Relaxed point defects in ZrW2O8 (P213)

Each is one defect in a periodic cell, named by the atoms that it adds and removes. Nearby atoms may have rearranged, and its site needn't be the most stable one. Unless it was free, the lattice is the bulk crystal's, which may come from another functional.

Bi in place of one Zr atom (BiO64W16Zr7, charge +1), loosely relaxed in r2SCAN:
88
Lattice="9.2094 9.2094 0 9.2094 0 -9.2094 0 9.2094 -9.2094" pbc="T T T"
O 16.648 16.734 -18.075
O 14.123 15.618 -16.72
O 12.172 13.427 -16.613
Bi 11.473 11.472 -16.156
Zr 16.084 16.147 -16.129
O 11.197 9.414 -15.886
O 15.501 18.115 -15.617
O 8.774 7.455 -15.479
O 13.426 11.014 -15.454
W 10.148 8.366 -14.745
O 11.015 12.173 -14.202
O 15.603 15.576 -14.223
O 13.668 13.668 -13.961
O 9.335 9.629 -13.911
O 6.409 10.913 -13.497
O 15.619 10.908 -13.506
O 10.954 7.498 -13.378
W 14.659 14.66 -12.968
W 10.615 12.415 -12.456
O 8.9 12.03 -12.122
O 18.113 12.013 -12.133
O 13.403 15.602 -12.052
O 10.913 4.921 -12.01
O 15.574 13.405 -12.024
O 10.908 14.12 -12.008
O 6.815 6.821 -11.599
Zr 11.498 6.884 -11.479
O 11.616 11.406 -11.459
Zr 6.939 11.5 -11.535
Zr 16.147 11.5 -11.544
Zr 11.497 16.083 -11.48
O 7.578 9.537 -11.068
O 2.941 8.771 -10.962
O 12.083 8.794 -11.032
O 16.735 9.555 -10.979
O 14.243 11.023 -10.953
O 5.039 10.957 -10.923
O 9.551 16.647 -10.896
O 9.534 7.351 -10.841
W 7.821 7.824 -10.596
W 12.991 10.041 -10.069
W 3.675 10.146 -10.053
O 7.457 2.942 -9.647
O 7.388 12.083 -9.625
O 12.028 6.299 -9.517
O 12.01 15.5 -9.511
O 9.338 13.984 -9.371
O 9.629 4.511 -9.085
O 13.984 9.046 -9.083
O 2.538 11.197 -9.004
O 7.352 7.582 -8.882
O 4.513 9.333 -8.793
O 12.011 10.921 -8.819
W 8.352 12.99 -8.378
W 8.368 3.675 -8.272
W 3.217 5.955 -7.805
W 12.416 5.963 -7.804
O 7.499 5.041 -7.463
O 4.925 6.407 -7.509
O 9.602 12.009 -7.498
O 12.185 13.427 -7.464
O 7.468 14.243 -7.396
O 9.415 2.534 -7.224
O 6.882 2.451 -7.046
O 6.96 11.618 -7.01
Zr 6.886 6.94 -6.92
Zr 11.501 11.501 -6.919
O 2.169 6.881 -6.755
O 11.412 6.961 -6.8
O 6.299 8.901 -6.39
O 10.924 9.601 -6.41
O 8.795 7.388 -6.334
O 13.429 10.955 -6.239
W 5.956 1.404 -5.995
W 5.964 10.615 -6.003
W 10.043 8.352 -5.428
O 6.417 6.338 -5.02
O 10.958 12.181 -4.992
O 4.46 4.46 -4.75
O 9.052 9.34 -4.434
O 11.024 7.466 -4.176
W 5.451 5.453 -3.758
W 1.403 3.214 -3.256
O 4.188 6.417 -2.873
O 6.336 4.192 -2.791
O 6.819 6.827 -2.386
O 2.447 2.16 -2.329
W 7.827 7.83 -1.38

Bi in place of one Zr atom (BiO64W16Zr7, charge -1), loosely relaxed in r2SCAN:
88
Lattice="9.2094 9.2094 0 9.2094 0 -9.2094 0 9.2094 -9.2094" pbc="T T T"
O 16.663 16.718 -18.087
O 14.193 15.66 -16.807
Zr 16.108 16.139 -16.142
Bi 11.596 11.598 -16.033
O 11.101 9.413 -15.8
O 8.791 7.415 -15.579
O 15.457 18.076 -15.59
W 10.112 8.355 -14.745
O 15.585 15.532 -14.244
O 13.628 13.625 -13.998
O 9.195 9.457 -13.793
O 10.946 11.981 -13.811
O 11.049 7.452 -13.468
O 6.428 10.895 -13.462
O 15.667 10.813 -13.433
W 14.62 14.62 -13.006
O 18.077 12.038 -12.17
W 10.553 12.426 -12.161
O 13.383 15.584 -12.094
O 10.899 4.954 -11.984
O 15.534 13.384 -12.04
O 10.82 14.194 -11.966
O 8.837 11.974 -11.873
O 6.784 6.787 -11.633
Zr 11.486 6.933 -11.56
Zr 6.86 11.488 -11.487
Zr 16.138 11.485 -11.52
Zr 11.486 16.109 -11.487
O 12.049 8.891 -11.196
O 11.596 11.541 -11.069
O 9.509 7.421 -10.969
O 2.84 8.791 -11.002
O 7.45 9.51 -11.002
O 16.717 9.541 -10.965
O 4.95 11.054 -10.97
O 14.22 11.044 -10.932
O 9.541 16.662 -10.912
W 7.79 7.792 -10.63
W 12.994 9.99 -10.107
W 3.674 10.116 -10.066
O 7.419 2.831 -9.627
O 11.972 6.55 -9.581
O 9.105 14.028 -9.558
O 7.223 12.047 -9.529
O 12.034 15.461 -9.548
O 14.026 8.863 -9.311
O 9.455 4.625 -9.223
O 4.627 9.202 -8.962
O 2.621 11.109 -9.011
O 7.421 7.456 -8.91
O 12.117 10.666 -8.66
W 8.311 12.996 -8.429
W 8.353 3.672 -8.306
W 12.425 6.262 -7.866
W 3.271 5.901 -7.847
O 9.757 12.123 -7.75
O 11.978 4.614 -7.472
O 4.954 6.434 -7.521
O 12.337 13.351 -7.54
O 7.442 4.95 -7.376
O 7.485 14.222 -7.376
O 9.411 2.621 -7.313
O 6.746 2.401 -7.037
Zr 6.933 6.86 -6.934
Zr 11.503 11.505 -6.913
O 7.347 11.6 -6.876
O 2.168 6.742 -6.802
O 11.542 7.357 -6.823
O 6.55 8.84 -6.451
O 8.891 7.218 -6.37
O 4.607 10.944 -6.431
O 10.663 9.762 -6.288
O 13.351 10.882 -6.086
W 6.258 10.552 -5.993
W 5.9 1.359 -5.937
W 9.989 8.308 -5.421
O 10.877 12.342 -5.069
O 6.41 6.356 -5.012
O 4.461 4.462 -4.753
O 8.859 9.095 -4.385
O 11.045 7.483 -4.198
W 5.454 5.456 -3.758
W 1.36 3.272 -3.309
O 4.198 6.41 -2.859
O 6.353 4.199 -2.803
O 2.402 2.164 -2.473
O 6.808 6.812 -2.397
W 7.817 7.817 -1.392

Bi in place of one Zr atom (BiO64W16Zr7, atomic moments summing to 0.9 μB), loosely relaxed in r2SCAN:
88
Lattice="9.2094 9.2094 0 9.2094 0 -9.2094 0 9.2094 -9.2094" pbc="T T T"
O 16.659 16.736 -18.074
O 12.226 13.539 -16.673
O 14.149 15.703 -16.733
Bi 11.49 11.49 -16.139
Zr 16.096 16.161 -16.125
O 11.18 9.338 -15.868
O 15.51 18.13 -15.62
O 8.78 7.431 -15.501
O 13.538 10.956 -15.403
W 10.143 8.347 -14.735
O 15.599 15.589 -14.216
O 10.957 12.225 -14.091
O 13.668 13.669 -13.96
O 9.311 9.585 -13.877
O 6.417 10.931 -13.502
O 15.704 10.895 -13.481
O 10.984 7.47 -13.387
W 14.659 14.66 -12.968
W 10.598 12.435 -12.363
O 18.13 12.009 -12.121
O 10.932 4.916 -12.001
O 8.88 12.028 -12.048
O 15.588 13.412 -12.029
O 13.41 15.598 -12.039
O 10.895 14.146 -11.924
O 6.817 6.823 -11.595
Zr 11.499 6.884 -11.495
Zr 6.924 11.501 -11.535
Zr 16.161 11.503 -11.534
Zr 11.501 16.095 -11.467
O 11.625 11.41 -11.396
O 12.098 8.803 -11.087
O 7.568 9.54 -11.05
O 2.919 8.778 -10.986
O 16.735 9.555 -10.969
O 5.03 10.986 -10.951
O 14.244 11.033 -10.974
O 9.537 7.368 -10.853
O 9.552 16.658 -10.895
W 7.824 7.826 -10.593
W 12.995 10.036 -10.101
W 3.684 10.142 -10.073
O 7.434 2.92 -9.642
O 7.334 12.099 -9.616
O 12.026 6.375 -9.537
O 12.007 15.511 -9.496
O 9.278 14.004 -9.392
O 9.586 4.545 -9.107
O 14.004 9.026 -9.143
O 2.553 11.18 -9.081
O 7.37 7.571 -8.878
O 4.547 9.312 -8.836
O 12.021 10.859 -8.806
W 8.319 12.995 -8.383
W 8.348 3.684 -8.277
W 3.226 5.914 -7.803
W 12.437 6.057 -7.821
O 9.614 12.02 -7.56
O 4.919 6.417 -7.489
O 12.249 13.367 -7.52
O 7.471 5.032 -7.434
O 7.447 14.244 -7.386
O 9.338 2.55 -7.24
O 6.758 2.479 -7.067
O 7.024 11.627 -7.006
Zr 6.886 6.924 -6.918
Zr 11.484 11.484 -6.936
O 11.415 7.024 -6.79
O 2.147 6.758 -6.726
O 6.374 8.881 -6.392
O 10.86 9.614 -6.399
O 8.805 7.332 -6.318
O 13.368 10.9 -6.173
W 5.914 1.406 -5.985
W 6.057 10.598 -5.983
W 10.038 8.319 -5.423
O 10.9 12.247 -5.053
O 6.416 6.342 -5.01
O 4.457 4.456 -4.753
O 9.029 9.278 -4.414
O 11.034 7.446 -4.174
W 5.449 5.45 -3.76
W 1.406 3.224 -3.297
O 4.198 6.416 -2.868
O 6.342 4.201 -2.792
O 2.478 2.139 -2.454
O 6.821 6.827 -2.384
W 7.829 7.831 -1.379
